Relaxed structures from a DFT study of an adatom of Sc on free-standing monolayer 2H-WSe2

They can include metastable forms and reference structures, such as a clean host or a free molecule. Learned potentials proposed many of the starting structures, and made any amorphous part.

A slab (ScSe72W36, charge -2, net moment 1 μB), relaxed in r2SCAN+rVV10:
109
Lattice="19.7951 0 0 -9.8975 17.143 0 0 0 19" pbc="T T F"
Se 3.289 1.897 7.123
Se 6.594 1.895 7.092
Se 9.903 1.895 7.092
Se 13.208 1.897 7.123
Se 1.638 4.756 7.123
Se 4.945 4.76 7.081
Se 8.249 4.757 7.072
Se 11.552 4.759 7.081
Se 14.859 4.755 7.124
Se -3.288 7.602 7.11
Se -0.01 7.602 7.11
Se 3.289 7.62 7.092
Se 6.595 7.622 7.072
Se 9.902 7.622 7.072
Se 13.208 7.62 7.092
Se -4.945 10.478 7.102
Se -1.649 10.469 7.108
Se 1.647 10.478 7.102
Se 4.944 10.486 7.093
Se 8.249 10.482 7.081
Se 11.553 10.486 7.093
Se -3.304 13.337 7.108
Se 0.006 13.337 7.108
Se 6.598 13.348 7.124
Se 9.899 13.348 7.125
Se -6.607 13.351 7.11
Se 3.309 13.351 7.11
Se -4.968 16.19 7.11
Se -1.649 16.186 7.102
Se 1.67 16.19 7.11
Se 0.011 1.91 7.172
Se 16.486 1.909 7.17
Se -1.649 4.653 7.236
Se -8.341 16.245 7.236
Se 5.042 16.245 7.236
Se 8.248 16.179 7.167
W 8.249 2.858 8.744
W 6.604 5.718 8.737
W 9.893 5.718 8.736
W 4.95 8.571 8.744
W 8.249 8.566 8.737
W 11.547 8.571 8.744
W 3.329 0.016 8.803
W 13.168 0.016 8.802
W 1.693 2.881 8.806
W 4.958 2.864 8.76
W 11.539 2.864 8.76
W 14.805 2.88 8.807
W 0.028 5.731 8.803
W 3.309 5.718 8.76
W 13.188 5.718 8.76
W 16.47 5.731 8.803
W -4.939 8.572 8.766
W -1.649 8.567 8.779
W 1.641 8.572 8.766
W -6.593 11.436 8.766
W -3.297 11.43 8.768
W -0.001 11.43 8.768
W 3.294 11.436 8.766
W 6.601 11.419 8.76
W 9.896 11.419 8.761
W 8.248 14.242 8.808
W -4.952 14.288 8.779
W -1.649 14.284 8.768
W 1.654 14.288 8.779
W 4.948 14.254 8.803
W 11.549 14.255 8.803
W -3.302 17.135 8.766
W 0.004 17.135 8.765
W 16.656 0.089 8.893
W 19.636 0.088 8.893
W 18.145 2.675 8.893
Se 6.611 1.909 10.417
Se 9.886 1.909 10.417
Se -1.649 4.734 10.446
Se 4.97 4.774 10.418
Se 8.249 4.766 10.402
Se 11.527 4.774 10.418
Se 3.31 7.627 10.418
Se 6.603 7.617 10.402
Se 9.895 7.617 10.402
Se 13.188 7.627 10.418
Se -4.948 10.476 10.429
Se -1.649 10.479 10.435
Se 1.65 10.476 10.429
Se 4.947 10.464 10.418
Se 8.248 10.453 10.419
Se 11.55 10.464 10.418
Se -3.296 13.332 10.434
Se -0.002 13.332 10.434
Se -8.271 16.205 10.445
Se -1.649 16.19 10.429
Se 4.973 16.205 10.445
Se 3.355 1.914 10.459
Se 13.142 1.914 10.459
Se 1.685 4.804 10.459
Se 14.813 4.804 10.459
Se -3.301 7.635 10.456
Se 0.003 7.635 10.456
Se -6.584 13.324 10.456
Se 3.286 13.324 10.456
Se 6.579 13.283 10.459
Se 9.918 13.283 10.459
Se -4.933 16.184 10.456
Se 1.635 16.184 10.456
Se 0.198 2.018 10.704
Se 16.299 2.017 10.704
Se 8.248 15.965 10.706
Sc 18.147 0.955 11.928

A slab (ScSe72W36, charge -2, net moment 3 μB), relaxed in r2SCAN+rVV10:
109
Lattice="19.7951 0 0 -9.8975 17.143 0 0 0 19" pbc="T T F"
Se 8.248 4.76 7.039
Se 6.595 7.626 7.04
Se 9.902 7.626 7.04
Se 8.248 10.482 7.047
Se 8.255 16.177 6.996
Se 3.313 1.898 7.08
Se 6.601 1.892 7.059
Se 9.893 1.892 7.059
Se 13.181 1.899 7.08
Se 1.636 4.762 7.074
Se 4.945 4.762 7.053
Se 11.551 4.764 7.052
Se 14.861 4.767 7.067
Se -3.29 7.594 7.091
Se -0.007 7.594 7.091
Se 3.293 7.621 7.06
Se 13.204 7.622 7.059
Se -4.947 10.481 7.072
Se -1.648 10.468 7.076
Se 1.651 10.481 7.073
Se 4.945 10.492 7.059
Se 11.554 10.491 7.056
Se -3.306 13.334 7.08
Se 0.009 13.334 7.081
Se -6.621 13.359 7.087
Se 3.324 13.36 7.088
Se 6.623 13.358 7.117
Se 9.87 13.36 7.124
Se -4.962 16.185 7.078
Se -1.648 16.182 7.071
Se 1.665 16.184 7.077
Se 0.01 1.857 7.214
Se 16.482 1.852 7.222
Se -1.65 4.671 7.163
Se -8.331 16.25 7.212
Se 5.037 16.253 7.215
W 4.968 2.86 8.727
W 8.247 2.86 8.712
W 11.527 2.861 8.725
W 3.298 5.718 8.727
W 6.605 5.721 8.704
W 9.891 5.722 8.703
W 13.201 5.72 8.726
W -4.949 8.573 8.733
W -1.648 8.569 8.749
W 1.651 8.572 8.734
W 4.951 8.579 8.713
W 8.249 8.572 8.705
W 11.547 8.579 8.712
W -6.599 11.438 8.736
W -3.296 11.425 8.738
W -0.001 11.425 8.739
W 3.301 11.439 8.738
W 6.607 11.399 8.733
W 9.893 11.395 8.731
W -1.649 14.283 8.739
W -3.299 17.13 8.735
W 0.002 17.13 8.735
W 3.352 0.029 8.775
W 13.142 0.03 8.775
W 1.748 2.906 8.764
W 14.74 2.919 8.762
W 0.013 5.701 8.773
W 16.482 5.701 8.772
W -4.955 14.287 8.751
W 1.657 14.289 8.751
W 4.96 14.27 8.781
W 11.542 14.274 8.78
W 8.237 14.38 8.789
W 18.146 2.794 8.865
W 6.856 17.066 8.888
W 9.658 17.077 8.884
Se 3.368 1.923 10.431
Se 6.617 1.908 10.387
Se 9.879 1.909 10.387
Se 13.127 1.925 10.43
Se 1.685 4.798 10.438
Se 4.97 4.775 10.381
Se 8.248 4.77 10.37
Se 11.527 4.777 10.379
Se 14.811 4.803 10.442
Se -3.305 7.627 10.412
Se 0.007 7.627 10.413
Se 3.314 7.626 10.386
Se 6.603 7.62 10.37
Se 9.895 7.62 10.37
Se 13.183 7.627 10.385
Se 8.249 10.45 10.394
Se -4.951 10.476 10.398
Se -1.649 10.476 10.407
Se 1.654 10.476 10.399
Se 4.948 10.468 10.394
Se 11.551 10.467 10.394
Se -6.595 13.326 10.425
Se -3.297 13.328 10.404
Se -0.001 13.328 10.404
Se 3.298 13.328 10.426
Se 6.598 13.286 10.426
Se 9.894 13.288 10.415
Se -8.254 16.208 10.426
Se -4.926 16.182 10.43
Se -1.649 16.188 10.4
Se 1.629 16.182 10.432
Se 4.959 16.21 10.425
Se 0.17 1.949 10.533
Se 16.32 1.943 10.516
Se -1.651 4.76 10.46
Se 8.26 15.981 10.843
Sc 18.134 1.067 12.004

A slab (ScSe72W36, charge -2, net moment 5 μB), relaxed in r2SCAN+rVV10:
109
Lattice="19.7951 0 0 -9.8975 17.143 0 0 0 19" pbc="T T F"
Se -0.006 1.906 6.936
Se 3.295 1.903 6.915
Se 6.593 1.906 6.909
Se 9.897 1.905 6.906
Se 13.197 1.907 6.908
Se 16.495 1.91 6.907
Se -1.649 4.758 6.915
Se 1.652 4.761 6.922
Se 4.947 4.758 6.908
Se 8.249 4.763 6.91
Se 11.549 4.761 6.903
Se 14.849 4.761 6.92
Se -3.3 7.62 6.908
Se -0.001 7.615 6.914
Se 3.296 7.622 6.906
Se 6.598 7.619 6.906
Se 9.897 7.622 6.903
Se 13.197 7.62 6.906
Se -4.948 10.476 6.908
Se -1.648 10.478 6.915
Se 1.649 10.475 6.905
Se 4.951 10.479 6.916
Se 8.25 10.476 6.908
Se 11.547 10.48 6.92
Se -6.602 13.336 6.916
Se -3.304 13.335 6.914
Se -0.002 13.334 6.906
Se 3.304 13.336 6.914
Se 6.599 13.335 6.91
Se 9.902 13.332 6.907
Se -8.249 16.185 6.934
Se -4.949 16.194 6.922
Se -1.649 16.187 6.905
Se 1.653 16.191 6.916
Se 4.95 16.191 6.909
Se 8.262 16.2 6.97
W 0.05 0.026 8.608
W 3.297 0.005 8.586
W 6.616 0.006 8.573
W 9.889 0.003 8.569
W 13.207 0.008 8.573
W 16.456 0.033 8.583
W 14.845 2.846 8.577
W 1.653 2.854 8.586
W 4.946 2.857 8.576
W 8.247 2.852 8.568
W 11.545 2.859 8.569
W 18.124 2.86 8.588
W -3.287 5.724 8.575
W -0.007 5.714 8.58
W 3.314 5.726 8.573
W 6.592 5.716 8.568
W 9.909 5.721 8.567
W 13.185 5.719 8.569
W -1.652 8.566 8.573
W 1.648 8.574 8.572
W 4.947 8.564 8.569
W 8.248 8.57 8.569
W 11.546 8.56 8.57
W 14.844 8.571 8.571
W -6.584 11.433 8.575
W -3.306 11.429 8.573
W 0.011 11.435 8.571
W 3.288 11.431 8.571
W 6.611 11.433 8.573
W 9.887 11.435 8.577
W 8.257 14.237 8.584
W -4.953 14.28 8.58
W -1.649 14.285 8.572
W 1.646 14.276 8.571
W 4.953 14.289 8.578
W 11.539 14.268 8.589
Se 6.602 1.908 10.236
Se 9.896 1.906 10.231
Se 13.188 1.909 10.238
Se -1.656 4.772 10.248
Se 1.66 4.775 10.238
Se 4.953 4.764 10.236
Se 8.251 4.764 10.224
Se 11.546 4.761 10.233
Se 14.843 4.766 10.228
Se -3.302 7.624 10.237
Se 0 7.622 10.236
Se 3.299 7.625 10.236
Se 6.598 7.618 10.231
Se 9.896 7.619 10.233
Se 13.195 7.619 10.233
Se -4.946 10.472 10.238
Se -1.647 10.478 10.229
Se 1.649 10.475 10.238
Se 4.948 10.476 10.226
Se 8.247 10.468 10.238
Se 11.548 10.472 10.228
Se -6.593 13.323 10.248
Se -3.297 13.332 10.236
Se -0.001 13.334 10.237
Se 3.298 13.333 10.233
Se 6.592 13.322 10.247
Se -4.933 16.194 10.238
Se -1.644 16.188 10.237
Se 1.649 16.192 10.226
Se 4.935 16.191 10.248
Se 8.224 16.178 10.239
Se 3.304 1.908 10.252
Se 16.485 1.913 10.264
Se -0.002 1.956 10.287
Se 9.899 13.321 10.264
Se -8.204 16.164 10.288
Sc -0.003 0.001 12.097

A slab (ScSe72W36, net moment 1 μB), relaxed in r2SCAN+rVV10:
109
Lattice="19.7951 0 0 -9.8975 17.143 0 0 0 19" pbc="T T F"
Se -8.266 16.181 6.318
Se -0.016 1.934 6.437
Se -6.582 13.305 6.439
Se 3.302 1.878 6.468
Se 6.594 1.902 6.531
Se 16.485 1.911 6.526
Se -1.658 4.766 6.53
Se 1.653 4.773 6.51
Se 4.95 4.752 6.532
Se -3.302 7.617 6.546
Se 0.001 7.622 6.535
Se 3.306 7.622 6.538
Se -4.95 10.467 6.531
Se -1.645 10.474 6.535
Se 1.656 10.479 6.541
Se 4.956 10.476 6.543
Se 8.259 10.472 6.539
Se 11.547 10.464 6.529
Se -3.286 13.329 6.509
Se 0.007 13.336 6.537
Se 3.303 13.338 6.542
Se 6.6 13.333 6.52
Se 9.904 13.324 6.472
Se -4.968 16.205 6.467
Se -1.657 16.196 6.531
Se 4.949 16.201 6.537
Se 8.239 16.198 6.468
Se 9.893 1.905 6.553
Se 13.19 1.907 6.554
Se 8.246 4.758 6.554
Se 11.542 4.759 6.56
Se 14.84 4.763 6.551
Se 6.603 7.613 6.552
Se 9.897 7.613 6.555
Se 13.195 7.613 6.551
Se 1.647 16.196 6.55
W 0.085 0.022 8.038
W -8.181 14.355 8.042
W 1.643 2.823 8.132
W -4.979 14.295 8.131
W 8.279 14.304 8.141
W -6.721 17.067 8.076
W 13.201 0 8.214
W 16.518 0.012 8.18
W -1.634 2.838 8.174
W 4.921 2.826 8.177
W 8.234 2.849 8.212
W 11.542 2.854 8.223
W 14.849 2.857 8.211
W -3.297 5.71 8.209
W 0.002 5.706 8.188
W 3.299 5.705 8.191
W 6.589 5.702 8.213
W 9.892 5.711 8.223
W 13.195 5.713 8.221
W -4.95 8.575 8.21
W -1.648 8.572 8.204
W 1.653 8.569 8.202
W 4.952 8.571 8.209
W 8.251 8.575 8.216
W 11.549 8.574 8.213
W -3.304 11.433 8.188
W 0.001 11.431 8.202
W 3.307 11.432 8.206
W 6.614 11.438 8.198
W 9.919 11.443 8.182
W -6.606 11.452 8.175
W -1.657 14.289 8.19
W 1.652 14.288 8.208
W 4.965 14.293 8.197
W -3.339 17.133 8.177
W -0.015 17.14 8.212
Se 0.06 1.835 9.811
Se 3.226 1.791 9.798
Se 1.652 4.717 9.83
Se -6.625 13.421 9.813
Se -3.335 13.356 9.83
Se 6.642 13.358 9.842
Se 9.967 13.42 9.799
Se -5.08 16.181 9.8
Se 8.353 16.207 9.799
Se 6.56 1.881 9.856
Se 9.881 1.897 9.881
Se 13.201 1.902 9.882
Se 16.52 1.902 9.856
Se -1.632 4.736 9.854
Se 4.924 4.723 9.859
Se 8.234 4.751 9.882
Se 11.544 4.759 9.888
Se 14.853 4.76 9.88
Se -3.295 7.621 9.872
Se 0.004 7.607 9.862
Se 3.298 7.606 9.865
Se 6.596 7.614 9.876
Se 9.898 7.624 9.883
Se 13.199 7.626 9.881
Se -4.961 10.503 9.855
Se -1.657 10.484 9.862
Se 1.652 10.477 9.867
Se 4.962 10.484 9.868
Se 8.269 10.501 9.863
Se 11.558 10.499 9.858
Se -0.01 13.338 9.864
Se 3.313 13.34 9.868
Se -1.694 16.187 9.858
Se 1.644 16.19 9.875
Se 4.98 16.196 9.861
Sc -8.667 15.961 10.566
Se -7.845 16.456 12.682

A slab (ScSe72W36, net moment 1 μB), relaxed in HSE06:
109
Lattice="19.7233 0 0 -9.8616 17.0809 0 0 0 19" pbc="T T F"
Se -8.235 16.124 6.278
Se -0.016 1.928 6.383
Se 3.291 1.869 6.419
Se -6.559 13.257 6.386
Se 9.872 13.277 6.42
Se -4.95 16.148 6.416
Se 8.21 16.141 6.414
Se 6.57 1.895 6.477
Se 9.857 1.899 6.496
Se 13.143 1.9 6.495
Se 16.425 1.904 6.47
Se -1.652 4.749 6.471
Se 4.933 4.733 6.478
Se 8.216 4.74 6.497
Se 11.5 4.742 6.501
Se 14.786 4.747 6.491
Se 1.648 4.756 6.454
Se -3.289 7.591 6.486
Se 0.002 7.596 6.476
Se 3.296 7.595 6.48
Se 6.58 7.586 6.495
Se 9.861 7.586 6.497
Se 13.147 7.586 6.492
Se -4.931 10.429 6.472
Se -1.638 10.436 6.475
Se 1.651 10.441 6.482
Se 4.94 10.439 6.485
Se 8.231 10.436 6.483
Se 11.505 10.427 6.472
Se -3.273 13.281 6.452
Se 0.008 13.289 6.479
Se 3.293 13.291 6.484
Se 6.579 13.286 6.465
Se -1.651 16.139 6.476
Se 1.641 16.138 6.492
Se 4.933 16.143 6.48
W 0.077 0.025 7.985
W -8.15 14.299 7.991
W -6.69 17.006 8.024
W 16.458 0.013 8.121
W -1.63 2.831 8.114
W 1.637 2.816 8.074
W 4.905 2.816 8.123
W 14.795 2.848 8.149
W -3.285 5.691 8.146
W 0.002 5.687 8.126
W 3.288 5.685 8.131
W -4.932 8.544 8.146
W -1.641 8.541 8.14
W 1.648 8.539 8.14
W 4.935 8.541 8.148
W -6.58 11.408 8.115
W -3.29 11.391 8.126
W 0.002 11.39 8.139
W 3.296 11.392 8.144
W 6.59 11.397 8.138
W 9.885 11.402 8.124
W -4.958 14.242 8.073
W -1.649 14.238 8.129
W 1.647 14.237 8.146
W 4.947 14.242 8.137
W 8.25 14.253 8.085
W -3.325 17.073 8.122
W 13.154 0.001 8.152
W 8.205 2.839 8.153
W 11.5 2.844 8.161
W 6.566 5.682 8.153
W 9.857 5.691 8.162
W 13.147 5.693 8.158
W 8.222 8.545 8.155
W 11.508 8.543 8.151
W -0.013 17.079 8.151
Se 3.214 1.791 9.74
Se 9.931 13.371 9.739
Se -5.054 16.117 9.742
Se 8.32 16.149 9.737
Se 0.055 1.838 9.751
Se 6.54 1.876 9.797
Se 9.848 1.891 9.817
Se 13.154 1.896 9.816
Se 16.458 1.898 9.792
Se -1.628 4.723 9.789
Se 1.645 4.704 9.767
Se 4.908 4.709 9.797
Se 8.206 4.735 9.818
Se 11.503 4.743 9.822
Se 14.799 4.744 9.814
Se -3.283 7.594 9.805
Se 0.004 7.581 9.796
Se 3.287 7.581 9.8
Se 6.573 7.587 9.812
Se 9.863 7.597 9.818
Se 13.152 7.598 9.814
Se -1.649 10.446 9.796
Se 1.647 10.44 9.801
Se 4.944 10.447 9.804
Se -4.94 10.463 9.79
Se 8.239 10.463 9.8
Se 11.517 10.459 9.795
Se -3.319 13.305 9.766
Se -0.008 13.289 9.799
Se 3.302 13.292 9.803
Se 6.617 13.31 9.778
Se -6.594 13.364 9.752
Se -1.684 16.128 9.795
Se 1.64 16.132 9.81
Se 4.961 16.138 9.797
Sc -8.602 15.927 10.564
Se -7.885 16.317 12.722

A slab (ScSe72W36, net moment 1 μB), relaxed in HSE06:
109
Lattice="19.7233 0 0 -9.8616 17.0809 0 0 0 19" pbc="T T F"
Se 8.22 4.741 7.144
Se 6.573 7.592 7.142
Se 9.866 7.592 7.142
Se 8.219 10.441 7.147
Se 3.288 1.894 7.193
Se 6.574 1.891 7.164
Se 9.865 1.891 7.164
Se 13.153 1.892 7.194
Se 1.633 4.738 7.196
Se 4.929 4.743 7.154
Se 11.511 4.741 7.156
Se 14.806 4.737 7.197
Se -3.281 7.576 7.186
Se -0.006 7.575 7.186
Se 3.28 7.591 7.157
Se 13.158 7.59 7.159
Se -4.93 10.442 7.168
Se -1.644 10.434 7.173
Se 1.641 10.441 7.167
Se 4.926 10.443 7.157
Se 11.511 10.443 7.159
Se -6.587 13.304 7.181
Se -3.294 13.291 7.176
Se 0.004 13.29 7.174
Se 3.298 13.302 7.181
Se 6.57 13.292 7.192
Se 9.866 13.292 7.192
Se -4.948 16.136 7.182
Se -1.645 16.131 7.171
Se 1.658 16.135 7.183
Se 8.214 16.099 7.232
Se -0.008 1.895 7.297
Se 16.456 1.887 7.309
Se -1.643 4.689 7.262
Se -8.289 16.184 7.284
Se 4.991 16.176 7.275
W 8.22 2.849 8.815
W 4.946 2.856 8.831
W 11.494 2.852 8.832
W 3.299 5.701 8.827
W 6.58 5.696 8.805
W 9.859 5.696 8.806
W 13.141 5.7 8.83
W -4.931 8.544 8.831
W -1.643 8.542 8.843
W 1.645 8.543 8.829
W 4.931 8.539 8.809
W 8.219 8.538 8.804
W 11.506 8.538 8.811
W -6.574 11.393 8.83
W -3.287 11.388 8.832
W -0.001 11.388 8.831
W 3.286 11.39 8.828
W 6.576 11.368 8.825
W 9.859 11.369 8.826
W -4.936 14.238 8.844
W -1.644 14.236 8.833
W 1.646 14.235 8.843
W -3.288 17.076 8.835
W -0.001 17.076 8.834
W 3.313 0.021 8.87
W 13.124 0.014 8.871
W 19.583 0.014 8.943
W 1.704 2.869 8.881
W 14.736 2.869 8.881
W 0.007 5.7 8.875
W 16.429 5.701 8.875
W 4.93 14.221 8.867
W 8.218 14.186 8.879
W 11.503 14.219 8.866
W -1.628 2.831 8.975
W 6.688 17.065 8.95
Se 3.356 1.909 10.529
Se 6.592 1.904 10.486
Se 9.847 1.903 10.487
Se 13.086 1.906 10.53
Se 1.684 4.791 10.523
Se 4.953 4.76 10.484
Se 8.219 4.751 10.47
Se 11.486 4.758 10.484
Se 14.756 4.788 10.526
Se -3.294 7.617 10.513
Se 0.008 7.615 10.511
Se 3.3 7.602 10.482
Se 6.579 7.591 10.466
Se 9.858 7.59 10.467
Se 13.138 7.601 10.484
Se -4.933 10.442 10.491
Se -1.644 10.446 10.496
Se 1.645 10.44 10.49
Se 4.927 10.422 10.48
Se 8.218 10.413 10.483
Se 11.509 10.423 10.481
Se 6.548 13.223 10.518
Se 9.887 13.224 10.518
Se -6.566 13.276 10.512
Se -3.285 13.284 10.495
Se -0.004 13.283 10.495
Se 3.276 13.272 10.51
Se -8.23 16.14 10.515
Se -4.914 16.126 10.518
Se -1.645 16.132 10.496
Se 1.623 16.124 10.517
Se 4.926 16.128 10.527
Se -1.643 4.789 10.56
Se 0.179 2.045 10.711
Se 16.271 2.016 10.692
Se 8.204 15.879 10.722
Sc 18.098 0.924 11.858

A slab (ScSe72W36, charge -1, net moment 4 μB), relaxed in HSE06:
109
Lattice="19.7233 0 0 -9.8616 17.0809 0 0 0 19" pbc="T T F"
Se 0 1.891 6.926
Se 3.29 1.899 6.893
Se 6.572 1.9 6.897
Se 9.862 1.898 6.892
Se 13.151 1.9 6.897
Se 16.434 1.899 6.893
Se -1.644 4.745 6.899
Se 1.644 4.745 6.899
Se 4.931 4.742 6.896
Se 8.219 4.745 6.893
Se 11.505 4.745 6.893
Se 14.792 4.742 6.897
Se -3.287 7.592 6.895
Se 0 7.587 6.898
Se 3.288 7.592 6.895
Se 6.574 7.592 6.892
Se 9.862 7.591 6.893
Se 13.149 7.592 6.892
Se -4.931 10.438 6.895
Se -1.643 10.439 6.896
Se 1.643 10.439 6.895
Se 4.931 10.438 6.895
Se 8.221 10.439 6.897
Se 11.503 10.44 6.897
Se -6.574 13.285 6.899
Se -3.291 13.287 6.898
Se 0 13.285 6.896
Se 3.291 13.287 6.898
Se 6.574 13.284 6.899
Se 9.862 13.283 6.894
Se -8.224 16.136 6.926
Se -4.93 16.132 6.899
Se -1.643 16.132 6.895
Se 1.643 16.132 6.895
Se 4.93 16.132 6.9
Se 8.224 16.136 6.926
W 0 0 8.589
W 3.3 0.016 8.563
W 6.578 0.002 8.555
W 9.862 0.002 8.553
W 13.145 0.002 8.555
W 16.423 0.017 8.563
W 4.929 2.846 8.558
W 8.22 2.847 8.552
W 11.503 2.847 8.552
W 14.795 2.845 8.558
W 18.059 2.85 8.562
W 1.664 2.85 8.562
W -3.29 5.696 8.555
W 0 5.692 8.559
W 3.291 5.696 8.555
W 6.576 5.695 8.552
W 9.862 5.694 8.551
W 13.148 5.695 8.552
W -1.642 8.541 8.554
W 1.643 8.541 8.554
W 4.933 8.539 8.553
W 8.217 8.539 8.552
W 11.506 8.539 8.553
W 14.791 8.539 8.553
W -6.574 11.384 8.555
W -3.287 11.388 8.555
W 0 11.387 8.554
W 3.287 11.388 8.554
W 6.574 11.384 8.555
W 9.862 11.39 8.558
W -4.932 14.235 8.559
W -1.644 14.233 8.554
W 1.644 14.233 8.554
W 4.932 14.235 8.559
W 8.225 14.215 8.563
W 11.498 14.215 8.563
Se 0 1.931 10.243
Se 3.294 1.902 10.233
Se 6.578 1.901 10.213
Se 9.862 1.899 10.212
Se 13.145 1.9 10.213
Se 16.43 1.902 10.234
Se 4.935 4.747 10.213
Se 8.22 4.746 10.21
Se 11.504 4.746 10.211
Se 14.789 4.747 10.213
Se -1.651 4.755 10.219
Se 1.651 4.755 10.219
Se -3.289 7.594 10.212
Se 0 7.592 10.214
Se 3.289 7.594 10.212
Se 6.575 7.591 10.212
Se 9.862 7.59 10.211
Se 13.148 7.591 10.212
Se -4.93 10.435 10.212
Se -1.643 10.439 10.213
Se 1.643 10.439 10.213
Se 4.93 10.435 10.212
Se 8.219 10.434 10.213
Se 11.505 10.434 10.214
Se -6.569 13.274 10.219
Se -3.286 13.285 10.214
Se 0 13.284 10.213
Se 3.286 13.285 10.214
Se 6.569 13.274 10.22
Se 9.861 13.278 10.233
Se -8.189 16.116 10.242
Se -4.918 16.133 10.219
Se -1.64 16.133 10.212
Se 1.64 16.133 10.212
Se 4.918 16.133 10.219
Se 8.189 16.116 10.243
Sc 0 0.001 12.108

A slab (ScSe72W36, charge +2, net moment 1 μB), relaxed in rev-vdW-DF2:
109
Lattice="19.8263 0 0 -9.9132 17.1701 0 0 0 19" pbc="T T F"
Se 0.001 1.908 6.994
Se 3.301 1.912 6.971
Se 6.607 1.91 6.956
Se 9.913 1.91 6.966
Se 13.211 1.909 6.979
Se 16.523 1.9 7.033
Se -1.646 4.758 6.984
Se 1.654 4.765 6.971
Se 4.956 4.769 6.955
Se 8.258 4.769 6.952
Se 11.561 4.765 6.964
Se 14.866 4.759 6.979
Se -3.304 7.62 6.965
Se 0.002 7.627 6.961
Se 3.305 7.629 6.956
Se 6.607 7.629 6.952
Se 9.909 7.629 6.952
Se 13.215 7.628 6.955
Se -4.959 10.492 6.955
Se -1.65 10.491 6.957
Se 1.655 10.493 6.96
Se 4.959 10.491 6.966
Se 8.255 10.491 6.964
Se 11.561 10.492 6.955
Se 6.607 13.349 6.98
Se -6.618 13.361 6.965
Se -3.305 13.357 6.957
Se 0.008 13.359 6.967
Se 3.313 13.356 6.982
Se 9.902 13.356 6.98
Se -8.268 16.227 6.984
Se -4.959 16.22 6.961
Se -1.651 16.219 6.96
Se 1.658 16.223 6.982
Se 4.966 16.222 7.033
Se 8.255 16.221 7.033
W 6.609 0.004 8.642
W 4.96 2.866 8.644
W 8.256 2.866 8.641
W 3.31 5.724 8.644
W 6.608 5.723 8.637
W 9.906 5.724 8.639
W 13.207 5.728 8.648
W -1.65 8.584 8.642
W 1.656 8.583 8.642
W 4.958 8.578 8.641
W 8.258 8.578 8.639
W 11.561 8.582 8.636
W 14.866 8.583 8.639
W -3.305 11.446 8.637
W 0.001 11.445 8.643
W 9.912 11.435 8.648
W 13.214 11.444 8.639
W -4.957 14.311 8.642
W -1.653 14.311 8.643
W 0.022 0.017 8.691
W 3.312 0.005 8.656
W 9.905 0.005 8.652
W 13.199 0.027 8.683
W 16.523 0.001 8.719
W -1.626 2.872 8.691
W 1.661 2.867 8.668
W 11.557 2.865 8.66
W 14.834 2.864 8.679
W 0.009 5.727 8.655
W 16.523 5.717 8.659
W 3.305 11.437 8.652
W 6.608 11.437 8.661
W 1.657 14.311 8.661
W 4.97 14.279 8.683
W 8.246 14.276 8.679
W 11.56 14.313 8.659
Se 3.325 1.913 10.339
Se 6.61 1.91 10.326
Se 9.893 1.914 10.334
Se 1.667 4.785 10.339
Se 4.963 4.773 10.326
Se 8.256 4.773 10.323
Se 11.55 4.784 10.331
Se 14.85 4.799 10.341
Se -3.307 7.64 10.327
Se 0.004 7.642 10.329
Se 3.307 7.63 10.326
Se 6.609 7.625 10.323
Se 9.91 7.629 10.321
Se 13.211 7.64 10.324
Se -4.957 10.493 10.32
Se -1.655 10.493 10.322
Se 1.646 10.485 10.328
Se 4.952 10.473 10.334
Se 8.266 10.472 10.331
Se 11.57 10.483 10.324
Se -6.603 13.348 10.327
Se -0.008 13.35 10.329
Se 3.288 13.327 10.346
Se 9.929 13.323 10.342
Se -3.305 13.352 10.322
Se -4.945 16.214 10.329
Se -1.662 16.215 10.328
Se 1.62 16.216 10.346
Se 0.031 1.926 10.373
Se 13.185 1.925 10.368
Se 16.514 1.985 10.369
Se -1.638 4.804 10.352
Se 6.607 13.317 10.368
Se -8.224 16.212 10.351
Se 4.9 16.184 10.372
Se 8.324 16.171 10.369
Sc 6.6 17.168 12.048
